Relaxed crystal structures

Tl2RuCl6 (I4/mmm), relaxed in r2SCAN+rVV10:
{"group": "I4/mmm", "cell": {"a": 6.964, "c": 9.317}, "sites": [["Tl", "4d", 0, 0.5, 0.25], ["Ru", "2a", 0, 0, 0], ["Cl", "4e", 0, 0, 0.2468], ["Cl", "8h", 0.238, 0.238, 0]]}

Tl2ReCl6 (Fm-3m), relaxed in r2SCAN+rVV10:
{"group": "Fm-3m", "cell": {"a": 9.738}, "sites": [["Tl", "8c", 0.25, 0.25, 0.25], ["Re", "4a", 0, 0, 0], ["Cl", "24e", 0.2419, 0, 0]]}

TlPdCl3 (Pm-3m), relaxed in r2SCAN+rVV10:
{"group": "Pm-3m", "cell": {"a": 4.887}, "sites": [["Tl", "1b", 0.5, 0.5, 0.5], ["Pd", "1a", 0, 0, 0], ["Cl", "3d", 0.5, 0, 0]]}

TlMoCl4 (C2/m), relaxed in r2SCAN+rVV10:
{"group": "C2/m", "cell": {"a": 5.913, "b": 17.189, "c": 5.819, "beta": 91.75}, "sites": [["Tl", "4i", 0.7331, 0, 0.2389], ["Mo", "4g", 0, 0.202, 0], ["Cl", "8j", 0.676, 0.1985, 0.2509], ["Cl", "8j", 0.1742, 0.0986, 0.2308]]}

TlMoCl4 (C2/m), relaxed in HSE06:
{"group": "C2/m", "cell": {"a": 6.224, "b": 17.618, "c": 6.388, "beta": 93.57}, "sites": [["Tl", "4i", 0.7597, 0, 0.2072], ["Mo", "4g", 0, 0.2001, 0], ["Cl", "8j", 0.6911, 0.2025, 0.2207], ["Cl", "8j", 0.1681, 0.1004, 0.2148]]}

TlMo2Cl7 (P-1), relaxed in r2SCAN+rVV10:
{"group": "P-1", "cell": {"a": 5.809, "b": 6.074, "c": 7.077, "alpha": 86.79, "beta": 105.41, "gamma": 102.82}, "sites": [["Tl", "1b", 0, 0, 0.5], ["Mo", "2i", 0.2875, 0.3877, 0.0598], ["Cl", "1a", 0, 0, 0], ["Cl", "2i", 0.5095, 0.7631, 0.1384], ["Cl", "2i", 0.0001, 0.4844, 0.2335], ["Cl", "2i", 0.4909, 0.2455, 0.3606]]}

TlMoCl4 (P-1), relaxed in r2SCAN+rVV10:
{"group": "P-1", "cell": {"a": 5.854, "b": 8.962, "c": 5.84, "alpha": 91.37, "beta": 91.31, "gamma": 72.46}, "sites": [["Tl", "2i", 0.7245, 0.0126, 0.2396], ["Mo", "2i", 0.8313, 0.4098, -0.0024], ["Cl", "2i", 0.4827, 0.4013, 0.2298], ["Cl", "2i", 0.1393, 0.3922, 0.7283], ["Cl", "2i", 0.0885, 0.2006, 0.225], ["Cl", "2i", 0.7456, 0.1974, 0.767]]}

Tl2PdRuCl6 (Fm-3m), relaxed in r2SCAN+rVV10:
{"group": "Fm-3m", "cell": {"a": 9.813}, "sites": [["Tl", "8c", 0.25, 0.25, 0.25], ["Ru", "4a", 0, 0, 0], ["Pd", "4b", 0.5, 0.5, 0.5], ["Cl", "24e", 0.2425, 0, 0]]}

TlMoCl4 (C2/c), relaxed in r2SCAN+rVV10:
{"group": "C2/c", "cell": {"a": 6, "b": 16.999, "c": 5.908, "beta": 101.24}, "sites": [["Tl", "4c", 0.25, 0.25, 0], ["Mo", "4e", 0, 0.0489, 0.25], ["Cl", "8f", 0.249, 0.0518, 0.9691], ["Cl", "8f", 0.229, 0.1528, 0.4633]]}

KRuCl6 (F-43m), relaxed in r2SCAN+rVV10:
{"group": "F-43m", "cell": {"a": 9.612}, "sites": [["K", "4c", 0.25, 0.25, 0.25], ["Ru", "4a", 0, 0, 0], ["Cl", "24f", 0.2396, 0, 0]]}

TlTcCl4 (C2/m), relaxed in r2SCAN:
{"group": "C2/m", "cell": {"a": 5.896, "b": 17.083, "c": 5.996, "beta": 92.95}, "sites": [["Tl", "4i", 0.7384, 0, 0.2307], ["Tc", "4g", 0, 0.2042, 0], ["Cl", "8j", 0.6819, 0.1998, 0.2374], ["Cl", "8j", 0.175, 0.1013, 0.2227]]}

TlPdCl3 (Cmcm), relaxed in r2SCAN+rVV10:
{"group": "Cmcm", "cell": {"a": 3.758, "b": 12.59, "c": 9.916}, "sites": [["Tl", "4c", 0, 0.2552, 0.25], ["Pd", "4a", 0, 0, 0], ["Cl", "4c", 0, 0.9607, 0.25], ["Cl", "8f", 0, 0.6301, 0.0329]]}

TlPdCl3 (Cmcm), relaxed in HSE06:
{"group": "Cmcm", "cell": {"a": 3.805, "b": 13.394, "c": 9.86}, "sites": [["Tl", "4c", 0, 0.2643, 0.25], ["Pd", "4a", 0, 0, 0], ["Cl", "4c", 0, 0.9525, 0.25], ["Cl", "8f", 0, 0.6219, 0.0376]]}
